Relaxed point defects in CdSiP2 (Pna21)

Each is one defect in a periodic cell, named by the atoms that it adds and removes. Nearby atoms may have rearranged, and its site needn't be the most stable one. Unless it was free, the lattice is the bulk crystal's, which may come from another functional.

One P vacancy (Cd16P31Si16, charge +3), relaxed in r2SCAN:
63
Lattice="-6.6347 -7.9816 6.4405 6.6347 -7.9816 6.4405 -6.6347 7.9816 6.4405" pbc="T T T"
P 0.732 -2.858 2.541
P -2.585 -1.111 2.562
Si -0.423 -1.039 3.196
P -3.631 -3.119 5.432
P -0.328 -0.834 5.448
P -4.013 -6.819 5.764
P 2.602 -6.836 5.813
P -0.691 -5.115 5.777
P -4.033 1.157 5.8
Cd -6.071 -3.099 5.979
Si -6.162 -6.994 6.413
Si 0.447 -6.932 6.433
Si -2.847 -4.989 6.35
Si 3.735 -4.99 6.417
Cd -2.687 -0.959 6.404
Si -6.203 1.017 6.375
Si -2.88 2.987 6.438
Cd -6.042 4.958 6.439
Cd 0.622 -2.981 6.451
P -3.188 -4.877 8.599
P -6.212 0.789 8.643
P -6.191 -7.206 8.663
P 0.311 -7.094 8.679
P 3.603 -4.796 8.664
P -2.948 3.12 8.69
P 0.749 -10.786 8.954
P -2.599 -9.174 9.003
P 0.667 -2.828 9.005
P -2.548 -1.133 8.972
Si -3.76 -10.996 9.638
Si 2.918 -10.934 9.605
Si -0.448 -8.974 9.611
Cd -0.691 -4.962 9.642
Si -0.395 -0.954 9.643
Cd -3.88 -7.087 9.736
Cd 2.659 -6.996 9.673
Cd -7.529 -5.417 9.74
Cd -3.89 0.985 9.734
Cd -7.165 3.017 9.663
Si -3.114 -3.082 9.765
Si -7.493 -0.526 9.779
P -3.671 -11.136 11.887
P -0.381 -8.815 11.877
P -10.311 -3.145 11.928
P -3.61 -3.136 11.897
P -7.039 -0.792 11.9
P -0.323 -0.845 11.89
P -0.741 -13.183 12.243
P -4.027 -6.796 12.242
P -7.349 -5.144 12.216
P -0.722 -5.144 12.2
Cd -2.745 -8.946 12.802
Cd -6.056 -3.012 12.806
Si -6.174 -6.974 12.856
Si -2.852 -5.003 12.894
Cd -9.404 -0.979 12.925
Cd -2.664 -0.946 12.903
P -6.264 -7.1 15.109
P -2.899 -4.817 15.131
P -2.715 -9.172 15.364
Si -3.84 -10.983 16.141
Cd -3.941 -6.931 16.092
Cd -7.224 -4.939 16.096

One P vacancy (Cd16P31Si16, charge -3), relaxed in r2SCAN:
63
Lattice="-6.6347 -7.9816 6.4405 6.6347 -7.9816 6.4405 -6.6347 7.9816 6.4405" pbc="T T T"
P 0.729 -2.858 2.577
P -2.461 -1.146 2.573
Si -0.212 -0.823 3.16
P -3.699 -3.16 5.44
P -0.377 -0.893 5.478
P -4.049 1.166 5.748
P 2.618 -6.827 5.784
P -0.739 -5.155 5.77
P -4.142 -6.795 5.869
Si 0.45 -6.967 6.404
Si -2.902 -5.012 6.433
Si 3.804 -4.981 6.394
Cd -6.077 -3.027 6.428
Cd 0.599 -3.027 6.435
Cd -2.731 -0.992 6.42
Si -6.205 1.03 6.401
Si -2.837 2.969 6.39
Cd -6.042 5.047 6.442
Si -6.32 -6.934 6.78
P -2.941 3.142 8.648
P 0.379 -7.135 8.667
P -2.977 -4.855 8.696
P 3.864 -4.87 8.671
P -6.29 0.879 8.662
P 0.672 -10.779 8.961
P -2.722 -9.047 9.039
P 0.785 -2.907 8.982
P -5.909 -2.791 8.993
P -9.226 -1.156 9.003
P -2.581 -1.174 8.982
Cd -6.864 -5.27 9.414
Si -3.77 -10.979 9.605
Si 2.873 -10.899 9.62
Si -0.523 -8.957 9.604
Cd 2.792 -7.036 9.603
Cd -4.562 -6.878 9.562
Si -3.755 -2.977 9.615
Si -0.412 -1.075 9.644
Si -7.064 -0.984 9.625
Cd -7.274 3.052 9.645
Cd -0.624 -4.981 9.661
Cd -3.904 0.972 9.654
P -3.68 -11.136 11.877
P -0.359 -8.804 11.87
P -10.28 -3.16 11.893
P -3.685 -3.143 11.889
P -7.01 -0.831 11.89
P -0.295 -0.775 11.861
P -7.348 -5.221 12.12
P -0.717 -13.132 12.158
P -4.038 -6.838 12.195
P -0.735 -5.121 12.231
Cd -6.082 -3.066 12.824
Cd -2.727 -8.954 12.866
Si -6.191 -7.033 12.868
Si -2.91 -5.009 12.855
Cd -2.616 -1.001 12.897
Cd -9.397 -0.924 12.894
P -6.277 -7.187 15.113
P -3.033 -4.821 15.12
Si -3.67 -11.029 16.071
Cd -7.214 -4.987 16.07
Cd -3.954 -7.002 16.193

One P vacancy (Cd16P31Si16, charge -1), relaxed in r2SCAN:
63
Lattice="-6.6347 -7.9816 6.4405 6.6347 -7.9816 6.4405 -6.6347 7.9816 6.4405" pbc="T T T"
P 0.722 -2.854 2.604
P -2.404 -1.088 2.592
Si -0.217 -0.924 3.394
P -3.659 -3.145 5.432
P -0.386 -0.933 5.628
P -3.983 -6.793 5.698
P 2.634 -6.842 5.781
P -0.694 -5.14 5.784
P -4.044 1.15 5.765
Si 0.462 -6.978 6.394
Si -2.859 -5.001 6.406
Si 3.817 -4.997 6.38
Cd -6.053 -2.999 6.363
Si -6.208 1.024 6.394
Si -2.863 2.962 6.406
Cd 0.659 -3.065 6.512
Cd -2.763 -0.988 6.486
Cd -6.037 5.019 6.465
Si -6.083 -6.855 6.577
P 0.359 -7.129 8.656
P -3.151 -4.978 8.67
P 3.721 -4.881 8.657
P -6.266 0.836 8.661
P -2.913 3.12 8.661
P -5.892 -2.804 8.939
P 0.749 -10.722 8.971
P -2.724 -9.075 9.017
P -2.559 -1.205 9.031
P 0.704 -2.894 9.064
Cd -4.827 -7.123 9.294
Si -3.754 -10.997 9.609
Si 2.961 -10.885 9.611
Si -0.522 -8.947 9.602
Cd 2.739 -7.057 9.639
Cd -0.748 -5.039 9.643
Si -3.748 -3.031 9.628
Si -7.1 -1.005 9.61
Cd -7.25 3.003 9.649
Cd -7.212 -4.864 9.687
Si -0.399 -1.014 9.699
Cd -3.887 0.949 9.658
P -3.656 -11.147 11.877
P -0.378 -8.797 11.865
P -10.282 -3.164 11.901
P -3.661 -3.128 11.889
P -6.996 -0.843 11.869
P -0.257 -0.746 11.944
P -4.086 -6.811 12.05
P -0.686 -13.112 12.154
P -7.329 -5.214 12.22
P -0.73 -5.122 12.217
Cd -2.767 -8.91 12.801
Si -2.913 -5.014 12.808
Si -6.155 -7.042 12.902
Cd -6.034 -3.021 12.859
Cd -9.361 -0.953 12.888
Cd -2.61 -0.98 12.902
P -6.253 -7.144 15.147
P -2.981 -4.802 15.073
P -2.615 -9.175 15.388
Si -3.75 -11.014 16.082
Cd -3.87 -6.997 16.063
Cd -7.164 -4.913 16.058

One P vacancy (Cd16P31Si16, charge +2, atomic moments summing to 0.4 μB), relaxed in r2SCAN:
63
Lattice="-6.6347 -7.9816 6.4405 6.6347 -7.9816 6.4405 -6.6347 7.9816 6.4405" pbc="T T T"
P 0.714 -2.844 2.549
P -2.595 -1.105 2.561
Si -0.434 -1.019 3.198
P -3.637 -3.115 5.447
P -0.328 -0.82 5.45
P -4.008 -6.813 5.788
P 2.596 -6.83 5.785
P -0.689 -5.119 5.776
P -4.017 1.158 5.778
Cd -6.082 -3.066 6.024
Si -6.161 -6.984 6.42
Si 0.438 -6.963 6.407
Si -2.84 -4.984 6.363
Si 3.734 -4.993 6.405
Cd 0.623 -2.98 6.443
Cd -2.685 -0.952 6.417
Si -6.174 1.008 6.413
Si -2.877 2.997 6.42
Cd -6.038 4.96 6.44
P -3.166 -4.875 8.614
P -6.206 -7.179 8.674
P 0.309 -7.104 8.664
P 3.601 -4.79 8.651
P -6.299 0.799 8.658
P -2.969 3.127 8.677
P 0.742 -10.788 8.985
P -2.603 -9.171 8.975
P 0.657 -2.826 8.999
P -2.563 -1.122 8.988
Si -3.768 -10.985 9.63
Si 2.908 -10.929 9.617
Si -0.457 -8.972 9.622
Si -7.225 -0.977 9.621
Si -0.401 -0.949 9.64
Cd -3.878 -7.094 9.738
Cd 2.659 -6.983 9.658
Cd -7.506 -5.332 9.737
Cd -0.674 -4.967 9.656
Cd -3.977 0.995 9.683
Cd -7.197 3.006 9.656
Si -3.148 -3.069 9.771
P -3.663 -11.129 11.881
P -0.401 -8.793 11.887
P -10.32 -3.148 11.899
P -3.607 -3.142 11.908
P -7.012 -0.818 11.86
P -0.323 -0.837 11.893
P -0.734 -13.169 12.242
P -4.019 -6.811 12.25
P -0.713 -5.154 12.217
P -7.334 -5.113 12.226
Cd -6.051 -2.951 12.843
Cd -2.749 -8.969 12.899
Si -6.173 -6.955 12.858
Si -2.85 -5.009 12.9
Cd -9.355 -0.992 12.873
Cd -2.674 -0.937 12.895
P -6.277 -7.091 15.111
P -2.931 -4.816 15.141
P -2.729 -9.105 15.442
Si -3.828 -10.947 16.096
Cd -3.945 -6.933 16.121
Cd -7.247 -4.937 16.096

One P vacancy (Cd16P31Si16, charge -2, atomic moments summing to 0.4 μB), loosely relaxed in r2SCAN:
63
Lattice="-6.6347 -7.9816 6.4405 6.6347 -7.9816 6.4405 -6.6347 7.9816 6.4405" pbc="T T T"
P 0.724 -2.886 2.608
P -2.416 -1.103 2.583
Si -0.222 -0.939 3.351
P -3.668 -3.145 5.432
P -0.387 -0.926 5.602
P -3.983 -6.79 5.7
P 2.636 -6.838 5.791
P -0.693 -5.137 5.781
P -4.045 1.163 5.766
Si 0.463 -6.974 6.403
Si -2.858 -4.996 6.408
Si 3.825 -4.997 6.404
Cd -6.056 -3.01 6.4
Si -6.209 1.025 6.393
Si -2.852 2.971 6.421
Cd 0.658 -3.054 6.498
Cd -2.762 -0.984 6.472
Cd -6.035 5.014 6.466
Si -6.091 -6.908 6.585
P 0.372 -7.131 8.665
P -3.118 -4.956 8.671
P 3.782 -4.866 8.679
P -6.278 0.858 8.657
P -2.919 3.126 8.677
P 0.725 -10.734 8.971
P -2.735 -9.052 9.044
P 0.727 -2.907 9.047
P -5.905 -2.783 8.967
P -2.571 -1.195 9.02
Cd -4.973 -6.971 9.294
Si -3.754 -10.989 9.616
Si 2.939 -10.885 9.612
Si -0.531 -8.951 9.602
Cd 2.763 -7.037 9.632
Cd -7.076 -5.018 9.62
Cd -0.728 -5.024 9.639
Si -3.758 -3.016 9.611
Si -7.085 -0.989 9.617
Si -0.401 -1.037 9.67
Cd -3.901 0.956 9.663
Cd -7.268 3.007 9.652
P -3.645 -11.146 11.887
P -0.368 -8.805 11.868
P -10.279 -3.157 11.911
P -3.666 -3.134 11.879
P -6.996 -0.835 11.878
P -0.258 -0.774 11.908
P -4.083 -6.817 12.056
P -0.679 -13.132 12.176
P -7.344 -5.199 12.213
P -0.737 -5.126 12.215
Cd -2.759 -8.905 12.813
Si -2.921 -5.021 12.808
Si -6.169 -7.025 12.887
Cd -6.044 -3.031 12.85
Cd -2.602 -0.992 12.893
Cd -9.363 -0.943 12.91
P -6.259 -7.158 15.131
P -2.998 -4.8 15.074
P -2.602 -9.168 15.4
Si -3.72 -11.018 16.089
Cd -3.884 -7.003 16.065
Cd -7.172 -4.938 16.077

One Cd vacancy (Cd15P32Si16, charge -2), relaxed in r2SCAN:
63
Lattice="-6.6347 -7.9816 6.4405 6.6347 -7.9816 6.4405 -6.6347 7.9816 6.4405" pbc="T T T"
P -2.606 -1.164 2.543
P 0.722 -2.82 2.554
Si -0.455 -0.994 3.186
P -3.693 -3.164 5.437
P -0.363 -0.836 5.445
P -4.003 -6.877 5.795
P 2.611 -6.813 5.795
P -0.724 -5.142 5.772
P -4.036 1.156 5.765
Si -6.183 -6.983 6.41
Si 0.427 -6.998 6.38
Si -2.887 -5.003 6.408
Si 3.795 -4.996 6.404
Cd -6.045 -2.997 6.439
Cd 0.6 -3.007 6.429
Cd -2.731 -0.994 6.436
Si -6.197 1.017 6.411
Si -2.819 2.959 6.397
Cd -6.027 4.979 6.422
P -6.3 -7.113 8.676
P 0.344 -7.119 8.656
P -2.981 -4.832 8.671
P 3.715 -4.819 8.669
P -6.273 0.854 8.672
P -2.96 3.138 8.667
P 0.75 -10.745 8.801
P -2.584 -9.14 8.985
P -5.923 -2.806 8.974
P 0.726 -2.825 8.999
P -2.605 -1.181 9.004
P -9.221 -1.144 9.015
Si -3.747 -10.969 9.619
Si 2.816 -10.959 9.61
Si -0.403 -9.009 9.607
Cd 2.719 -6.995 9.629
Si -0.449 -0.998 9.64
Cd -7.253 3.02 9.645
Cd -3.918 -7.017 9.657
Cd -0.613 -4.968 9.655
Si -3.783 -3 9.692
Si -7.058 -0.981 9.693
Cd -3.902 0.975 9.675
Cd -7.203 -4.926 9.774
P -3.661 -11.132 11.886
P -0.356 -8.809 11.877
P -10.297 -3.165 11.892
P -3.938 -3.2 11.922
P -6.773 -0.961 11.925
P -0.41 -0.839 11.903
P -0.688 -13.129 12.168
P -4.043 -6.835 12.223
P -0.737 -5.132 12.217
P -7.284 -5.046 12.319
Si -6.224 -6.939 12.838
Si -2.923 -4.953 12.822
Cd -2.826 -1.095 12.842
Cd -9.16 -1.044 12.839
Cd -2.713 -8.95 12.886
P -6.303 -7.132 15.11
P -2.972 -4.822 15.097
Cd -7.169 -4.849 16.004
Si -3.744 -10.962 16.076
Cd -3.933 -6.988 16.096

One Si vacancy (Cd16P32Si15, charge -4), loosely relaxed in r2SCAN:
63
Lattice="-6.6347 -7.9816 6.4405 6.6347 -7.9816 6.4405 -6.6347 7.9816 6.4405" pbc="T T T"
P 0.725 -2.873 2.541
P -2.619 -1.18 2.542
Si -0.464 -1.088 3.279
P -0.177 -0.671 5.395
P -3.637 -3.109 5.46
P 2.596 -6.79 5.747
P -4.051 -6.808 5.764
P -0.721 -5.147 5.792
P -3.998 1.202 5.798
Si -2.81 3.093 6.345
Si 0.444 -6.977 6.399
Si -2.888 -4.986 6.413
Si 3.773 -4.966 6.411
Cd -6.02 -3.024 6.427
Cd 0.534 -2.875 6.369
Cd -2.472 -0.91 6.401
Si -6.153 1.015 6.378
Cd -6.036 4.988 6.45
Si -6.202 -6.994 6.471
P -6.273 0.82 8.65
P -2.94 3.189 8.64
P -6.299 -7.196 8.704
P 0.367 -7.167 8.66
P -2.979 -4.84 8.673
P 3.682 -4.819 8.665
P 0.697 -10.871 8.996
P -2.613 -9.12 8.993
P -5.936 -2.876 9
P 0.696 -2.815 8.989
P -2.578 -1.171 9.006
P -9.24 -1.136 8.974
Si -3.759 -10.974 9.642
Si 2.862 -10.984 9.624
Si -0.443 -9.027 9.617
Cd -0.585 -4.963 9.642
Si -3.767 -2.978 9.639
Si -7.089 -1.027 9.614
Cd -3.879 0.99 9.593
Cd 2.741 -7.007 9.685
Si -0.405 -0.929 9.703
Cd -7.247 2.99 9.658
Cd -3.951 -6.974 9.832
Cd -7.265 -5.037 9.825
P -3.656 -11.095 11.906
P -0.342 -8.827 11.872
P -3.686 -3.176 11.89
P -10.366 -3.069 11.856
P -6.939 -0.864 11.879
P -0.412 -0.849 11.964
P -0.709 -13.147 12.204
P -0.653 -5.123 12.211
P -4.172 -6.742 12.329
P -7.379 -5.322 12.321
Cd -2.769 -8.784 12.816
Si -2.847 -5.078 12.79
Cd -6.139 -3.191 12.827
Cd -2.79 -0.995 12.874
Cd -9.329 -0.947 12.854
P -6.326 -7.273 14.923
P -2.953 -4.839 15.092
Si -3.783 -10.941 16.044
Cd -4.092 -6.987 16.035
Cd -7.185 -5.181 16.033

One Si vacancy (Cd16P32Si15, charge -3, atomic moments summing to 0.5 μB), loosely relaxed in r2SCAN:
63
Lattice="-6.6347 -7.9816 6.4405 6.6347 -7.9816 6.4405 -6.6347 7.9816 6.4405" pbc="T T T"
P 0.717 -2.862 2.558
Si -0.477 -1.061 3.268
P -0.21 -0.602 5.395
P -3.654 -3.128 5.455
P -4.049 -6.813 5.742
P 2.599 -6.799 5.753
P -0.71 -5.132 5.796
P -4.011 1.127 5.797
Si -6.195 -6.99 6.45
Si 0.447 -6.977 6.407
Si -2.884 -4.995 6.409
Si 3.763 -4.968 6.404
Cd -6.03 -3.017 6.43
Cd 0.528 -2.84 6.387
Cd -2.49 -0.976 6.408
Si -6.17 1 6.389
Si -2.855 2.984 6.396
Cd -5.984 4.985 6.455
P -6.274 -7.203 8.681
P 0.357 -7.163 8.667
P -2.985 -4.841 8.669
P 3.669 -4.828 8.661
P -6.279 0.824 8.659
P -2.94 3.166 8.67
P 0.698 -10.865 9.012
P 4.012 -9.156 8.973
P -2.625 -9.119 9
P -5.945 -2.872 9.005
P 0.699 -2.807 8.999
P -2.584 -1.176 9.004
P -9.253 -1.133 8.993
Si -3.764 -10.971 9.646
Si 2.869 -10.983 9.621
Si -0.456 -9.021 9.624
Cd -0.595 -4.957 9.639
Si -3.772 -2.982 9.637
Si -7.096 -1.021 9.625
Cd -3.893 0.97 9.61
Cd 2.73 -7.014 9.675
Cd -7.248 -5.057 9.716
Si -0.415 -0.918 9.686
Cd -7.245 2.994 9.666
Cd -3.945 -6.968 9.83
P -3.671 -11.089 11.909
P -0.373 -8.831 11.882
P -3.662 -3.165 11.889
P -10.277 -3.134 11.868
P -6.96 -0.868 11.895
P -0.373 -0.858 11.948
P -0.714 -13.142 12.207
P -7.377 -5.263 12.238
P -0.63 -5.115 12.212
P -4.163 -6.708 12.327
Cd -2.792 -8.784 12.841
Si -2.822 -5.057 12.796
Cd -6.064 -3.149 12.868
Cd -2.751 -0.987 12.864
Cd -9.347 -0.947 12.869
P -6.348 -7.255 14.885
P -2.943 -4.832 15.089
Si -3.775 -10.951 16.048
Cd -4.109 -6.962 16.013
Cd -7.171 -5.169 16.051

One interstitial P atom (Cd16P33Si16, charge +1), loosely relaxed in r2SCAN:
65
Lattice="-6.6347 -7.9816 6.4405 6.6347 -7.9816 6.4405 -6.6347 7.9816 6.4405" pbc="T T T"
P -2.151 -1.856 2.18
P 0.929 -2.942 2.574
Si -0.272 -1.237 3.272
P -3.718 -3.147 5.483
P -0.381 -0.885 5.479
P 2.531 -6.731 5.728
P -4.024 -6.837 5.833
P -0.737 -5.125 5.798
P -4.033 1.184 5.857
Si -6.186 -6.994 6.392
Si 0.42 -6.949 6.417
Si -2.887 -4.986 6.427
Cd -6.079 -3.005 6.442
Cd 0.647 -3.029 6.444
Cd -2.751 -0.986 6.44
Si -2.836 3.012 6.435
Si 3.769 -4.983 6.457
Si -6.202 1.035 6.453
Cd -6.031 4.951 6.463
P 4.495 -7.599 8.492
P -6.563 -7.212 8.657
P 0.354 -7.102 8.677
P -3.031 -4.843 8.674
P 3.73 -4.652 8.687
P -6.273 0.868 8.699
P -2.825 3.129 8.688
P 0.732 -10.765 9.019
P -2.576 -9.125 9.011
P -5.92 -2.773 8.986
P 0.72 -2.841 8.996
P -2.601 -1.159 9.003
P -9.239 -1.057 9.029
Si -3.78 -2.979 9.637
Si -0.429 -1.016 9.597
Cd -3.903 1.017 9.612
Si -3.605 -11.011 9.683
Si 2.867 -11.02 9.681
Si -0.421 -8.934 9.668
Cd -3.872 -6.995 9.724
Cd -0.654 -4.948 9.666
Cd -7.201 -4.841 9.729
Si -7.086 -0.961 9.667
Cd -7.218 3.02 9.684
Cd 2.548 -6.607 9.824
P -0.275 -0.869 11.837
P -3.61 -11.109 11.927
P -0.34 -8.788 11.916
P -3.71 -3.162 11.884
P -10.295 -3.132 11.909
P -6.974 -0.834 11.917
P -4.035 -6.827 12.242
P -7.324 -5.155 12.235
P -0.73 -5.134 12.23
P -0.718 -13.148 12.256
Cd -2.73 -0.88 12.48
Cd -2.695 -8.941 12.917
Si -6.188 -6.995 12.853
Si -2.878 -4.986 12.88
Cd -6.039 -3.003 12.914
Cd -9.328 -0.992 12.894
P -6.269 -7.155 15.101
P -2.967 -4.886 15.15
Si -3.755 -10.851 16.097
Cd -7.13 -4.973 16.135
Cd -3.942 -6.993 16.158

One interstitial P atom (Cd16P33Si16, charge +3), loosely relaxed in r2SCAN:
65
Lattice="-6.6347 -7.9816 6.4405 6.6347 -7.9816 6.4405 -6.6347 7.9816 6.4405" pbc="T T T"
P -2.316 -1.353 2.498
Si -0.122 -1.454 3.002
P -1.65 0.529 3.653
P -0.493 -0.669 5.179
P -3.704 -3.166 5.476
P -0.792 -5.185 5.731
P 2.579 -6.789 5.778
P -4.04 1.161 5.787
P -4.095 -6.848 5.851
Cd -6.015 4.94 6.293
Si -6.28 -6.973 6.372
Si 0.418 -6.979 6.377
Si -2.924 -5.013 6.436
Si 3.733 -4.956 6.377
Cd -6.071 -2.997 6.397
Si -6.213 1.005 6.424
Si -2.842 2.987 6.409
Cd 0.608 -3.214 6.474
Cd -2.799 -1.039 6.491
P 0.226 -7.121 8.615
P 3.756 -4.733 8.631
P -6.375 -7.343 8.69
P -3.027 -4.829 8.68
P -6.229 0.834 8.666
P -2.772 3.081 8.664
P -5.855 -2.728 8.927
P -5.689 4.775 8.852
P 0.747 -10.76 8.988
P -2.612 -9.156 8.985
P 0.719 -2.834 8.985
P -9.227 -1.091 8.983
P -2.581 -1.137 9.002
Si -3.61 -11.063 9.605
Si -0.461 -8.97 9.641
Si -3.74 -2.953 9.648
Si -7.077 -0.971 9.625
Si -0.433 -0.999 9.604
Cd -7.296 2.895 9.638
Si 2.862 -10.979 9.694
Cd -3.898 -6.995 9.684
Cd 2.304 -6.457 9.744
Cd -0.686 -4.937 9.652
Cd -7.187 -4.649 9.739
Cd -3.881 1.01 9.658
P -3.698 -11.085 11.862
P -0.361 -8.809 11.881
P -10.262 -3.15 11.86
P -3.672 -3.123 11.898
P -0.376 -0.857 11.863
P -7.008 -0.841 11.874
P -0.745 -13.107 12.206
P -4 -6.819 12.207
P -0.73 -5.158 12.198
P -7.315 -5.135 12.221
Si -6.127 -6.943 12.842
Si -2.873 -4.971 12.849
Cd -2.751 -0.91 12.816
Cd -2.699 -8.949 12.88
Cd -6.014 -2.966 12.885
Cd -9.352 -0.987 12.874
P -6.227 -7.172 15.078
P -2.983 -4.805 15.107
Si -3.735 -10.894 16.053
Cd -7.068 -4.981 16.089
Cd -3.907 -6.987 16.151

One interstitial P atom (Cd16P33Si16, charge -1), loosely relaxed in r2SCAN:
65
Lattice="-6.6347 -7.9816 6.4405 6.6347 -7.9816 6.4405 -6.6347 7.9816 6.4405" pbc="T T T"
P 0.734 -2.819 2.557
P -2.623 -1.135 2.593
Si -0.466 -1.016 3.202
P -3.595 -3.248 5.367
P -0.358 -0.846 5.461
P 2.605 -6.771 5.847
P -0.737 -5.186 5.789
P -3.997 1.123 5.809
Si -2.972 -5.29 6.139
Si -6.173 -7.013 6.406
Si 0.447 -6.962 6.449
Si 3.799 -4.957 6.448
Si -6.153 1.011 6.439
Si -2.848 2.966 6.397
Cd -5.989 5.012 6.431
Cd -5.893 -3.054 6.487
Cd 0.56 -3.022 6.493
Cd -2.693 -1.102 6.558
P -3.793 -5.228 8.131
P -2.312 -3.768 8.552
P -6.297 -7.175 8.673
P 0.348 -7.115 8.709
P 3.73 -4.799 8.703
P -6.264 0.895 8.692
P -2.894 3.227 8.651
P -9.107 -1.18 8.95
P 0.708 -10.803 9.003
P -2.547 -9.17 8.985
P -5.778 -2.756 9.045
P 0.793 -2.755 9.03
P -2.6 -0.746 9.127
Si 2.86 -10.961 9.61
Si -3.74 -10.948 9.639
Cd -7.12 -4.912 9.616
Si -0.418 -0.907 9.647
Si -0.408 -8.977 9.665
Cd -3.873 -7.161 9.685
Cd 2.725 -6.953 9.688
Si -6.991 -0.969 9.655
Cd -7.216 3.051 9.684
Cd -0.512 -4.965 9.78
Si -3.639 -2.617 9.818
Cd -3.973 1.266 9.758
P -3.693 -11.124 11.901
P -0.287 -8.839 11.92
P -10.268 -3.164 11.889
P -0.406 -0.85 11.91
P -6.96 -0.823 11.915
P -10.759 0.909 11.907
P -3.696 -3.064 12.013
P -0.675 -13.122 12.247
P -3.999 -6.795 12.2
P -7.329 -5.151 12.18
P -0.669 -5.133 12.277
Cd -2.671 -8.965 12.834
Si -6.175 -6.972 12.82
Si -2.842 -4.948 12.837
Cd -6.077 -3.015 12.901
Cd -9.33 -0.993 12.872
Cd -2.723 -0.91 12.953
P -6.242 -7.078 15.066
P -2.924 -4.801 15.083
Cd -3.844 -7.06 15.836
Si -3.694 -10.914 16.078
Cd -7.196 -4.962 16.134

One interstitial P atom (Cd16P33Si16, charge -3), loosely relaxed in r2SCAN:
65
Lattice="-6.6347 -7.9816 6.4405 6.6347 -7.9816 6.4405 -6.6347 7.9816 6.4405" pbc="T T T"
P 0.767 -2.83 2.508
P -2.574 -1.121 2.647
Si -0.408 -1.043 3.203
P -3.601 -3.299 5.477
P -0.335 -0.825 5.458
P -0.643 -5.079 5.615
P 2.568 -6.764 5.739
P -4.036 -6.823 5.784
P -4.049 1.15 5.786
Si -6.177 -6.981 6.419
Si 3.755 -5.004 6.391
Cd -5.944 -2.959 6.382
Cd 0.607 -3.016 6.403
Cd -2.742 -1.081 6.37
Si -6.226 1.028 6.375
Si -2.871 2.975 6.386
Cd -6.027 5.024 6.396
Si 0.334 -6.946 6.555
Si -2.635 -5.213 6.68
P -1.323 -6.688 8.073
P 1.25 -8.218 8.225
P -6.323 0.872 8.627
P -2.947 3.096 8.634
P -6.275 -7.148 8.679
P 3.675 -4.754 8.652
P -3.137 -4.602 8.806
P -2.631 -9.208 8.99
P 0.682 -2.806 8.975
P -6.033 -2.73 8.967
P -2.646 -1.078 8.97
P 0.635 -10.995 9.129
Si -0.423 -8.969 9.496
Si -3.741 -11.049 9.612
Cd -3.862 -6.969 9.608
Cd -7.217 -4.949 9.634
Si -0.488 -0.987 9.627
Si -7.203 -0.935 9.604
Cd -7.263 3.078 9.556
Si 2.837 -10.954 9.683
Cd 2.617 -6.799 9.709
Cd -0.671 -4.86 9.656
Si -3.923 -2.788 9.713
Cd -3.959 1.012 9.662
P -0.342 -8.783 11.796
P -6.99 -0.802 11.816
P -3.648 -11.134 11.873
P -10.3 -3.155 11.858
P -0.422 -0.814 11.885
P -3.741 -3.041 11.952
P -4.033 -6.777 12.188
P -7.346 -5.132 12.201
P -0.727 -5.099 12.195
P -0.703 -13.116 12.282
Cd -2.692 -8.934 12.798
Si -6.184 -6.957 12.838
Si -2.9 -4.926 12.814
Cd -9.344 -0.965 12.868
Cd -6.095 -2.94 12.986
Cd -2.805 -0.873 12.993
P -6.277 -7.162 15.092
P -2.985 -4.787 15.062
P -2.706 -9.054 15.381
Si -3.793 -10.915 16.045
Cd -3.943 -6.9 16.12
Cd -7.267 -5.103 16.178

One interstitial P atom (Cd16P33Si16, charge +2, atomic moments summing to 0.5 μB), loosely relaxed in r2SCAN:
65
Lattice="-6.6347 -7.9816 6.4405 6.6347 -7.9816 6.4405 -6.6347 7.9816 6.4405" pbc="T T T"
P -2.178 -1.775 2.289
P 0.931 -2.962 2.562
Si -0.214 -1.249 3.293
P -3.706 -3.146 5.471
P -0.353 -0.884 5.49
P -4.029 -6.843 5.846
P 2.558 -6.747 5.756
P -0.731 -5.127 5.787
P -4.025 1.175 5.833
Si -6.199 -6.985 6.364
Si 0.421 -6.953 6.409
Si -2.881 -4.991 6.418
Si 3.772 -4.965 6.447
Cd -6.063 -2.991 6.443
Cd -2.736 -0.986 6.427
Si -6.195 1.028 6.45
Si -2.833 3.004 6.434
Cd -6.018 4.954 6.447
Cd 0.642 -3.04 6.458
P 4.423 -7.587 8.482
P -6.642 -7.224 8.635
P 0.318 -7.107 8.663
P -3.031 -4.839 8.668
P 3.751 -4.631 8.685
P -6.255 0.866 8.695
P -2.826 3.108 8.687
P 0.712 -10.77 9.002
P -2.578 -9.143 9.006
P -5.913 -2.774 8.983
P 0.725 -2.846 9.004
P -2.591 -1.163 8.991
P -9.231 -1.053 9.028
Si -3.775 -2.971 9.635
Si -0.425 -1.018 9.594
Cd -3.889 0.995 9.625
Si -3.603 -11.031 9.675
Si 2.822 -11.041 9.677
Si -0.428 -8.941 9.672
Cd -3.797 -6.993 9.737
Cd -0.664 -4.938 9.674
Cd -7.181 -4.837 9.74
Si -7.077 -0.961 9.659
Cd -7.217 3.004 9.679
Cd 2.436 -6.474 9.816
P -0.295 -0.87 11.841
P -3.624 -11.109 11.921
P -0.347 -8.792 11.916
P -3.72 -3.177 11.888
P -10.286 -3.133 11.914
P -6.97 -0.833 11.907
P -0.711 -13.128 12.25
P -4.029 -6.827 12.244
P -7.322 -5.162 12.237
P -0.719 -5.134 12.234
Cd -2.736 -0.933 12.503
Cd -2.696 -8.943 12.919
Si -6.177 -6.991 12.863
Si -2.867 -4.993 12.882
Cd -6.056 -3.006 12.901
Cd -9.317 -0.994 12.892
P -6.253 -7.158 15.107
P -2.961 -4.877 15.15
Si -3.752 -10.838 16.106
Cd -7.132 -4.986 16.129
Cd -3.931 -6.992 16.165
